Relaxed crystal structures

Li2SrGe2 (I4/mmm), relaxed in PBEsol:
{"group": "I4/mmm", "cell": {"a": 4.334, "c": 11.245}, "sites": [["Sr", "2a", 0, 0, 0], ["Ge", "4e", 0, 0, 0.3931], ["Li", "4d", 0, 0.5, 0.25]]}

Li2SrSb2 (I4/mmm), relaxed in r2SCAN:
{"group": "I4/mmm", "cell": {"a": 4.639, "c": 11.892}, "sites": [["Sr", "2a", 0, 0, 0], ["Sb", "4e", 0, 0, 0.3796], ["Li", "4d", 0, 0.5, 0.25]]}

Li2SrBi2 (I4/mmm), relaxed in r2SCAN:
{"group": "I4/mmm", "cell": {"a": 4.737, "c": 12.294}, "sites": [["Sr", "2a", 0, 0, 0], ["Bi", "4e", 0, 0, 0.3763], ["Li", "4d", 0, 0.5, 0.25]]}

SrBe2Ge2 (I4/mmm), relaxed in PBEsol:
{"group": "I4/mmm", "cell": {"a": 4.102, "c": 9.925}, "sites": [["Sr", "2a", 0, 0, 0], ["Ge", "4e", 0, 0, 0.3696], ["Be", "4d", 0, 0.5, 0.25]]}

SrHg2Sn2 (I4/mmm), relaxed in r2SCAN:
{"group": "I4/mmm", "cell": {"a": 4.769, "c": 12.531}, "sites": [["Sr", "2a", 0, 0, 0], ["Hg", "4e", 0, 0, 0.3912], ["Sn", "4d", 0, 0.5, 0.25]]}

SrHg2Ga2 (I4/mmm), relaxed in PBEsol:
{"group": "I4/mmm", "cell": {"a": 4.427, "c": 11.944}, "sites": [["Sr", "2a", 0, 0, 0], ["Hg", "4e", 0, 0, 0.3833], ["Ga", "4d", 0, 0.5, 0.25]]}

SrGa2Si2 (I4/mmm), relaxed in r2SCAN:
{"group": "I4/mmm", "cell": {"a": 4.648, "c": 9.443}, "sites": [["Sr", "2a", 0, 0, 0], ["Si", "4e", 0, 0, 0.3717], ["Ga", "4d", 0, 0.5, 0.25]]}

SrHg2Tl2 (I4/mmm), relaxed in r2SCAN:
{"group": "I4/mmm", "cell": {"a": 4.78, "c": 13.05}, "sites": [["Sr", "2a", 0, 0, 0], ["Hg", "4e", 0, 0, 0.3937], ["Tl", "4d", 0, 0.5, 0.25]]}

SrCd2Si2 (I4/mmm), relaxed in r2SCAN:
{"group": "I4/mmm", "cell": {"a": 4.562, "c": 10.828}, "sites": [["Sr", "2a", 0, 0, 0], ["Si", "4e", 0, 0, 0.3909], ["Cd", "4d", 0, 0.5, 0.25]]}
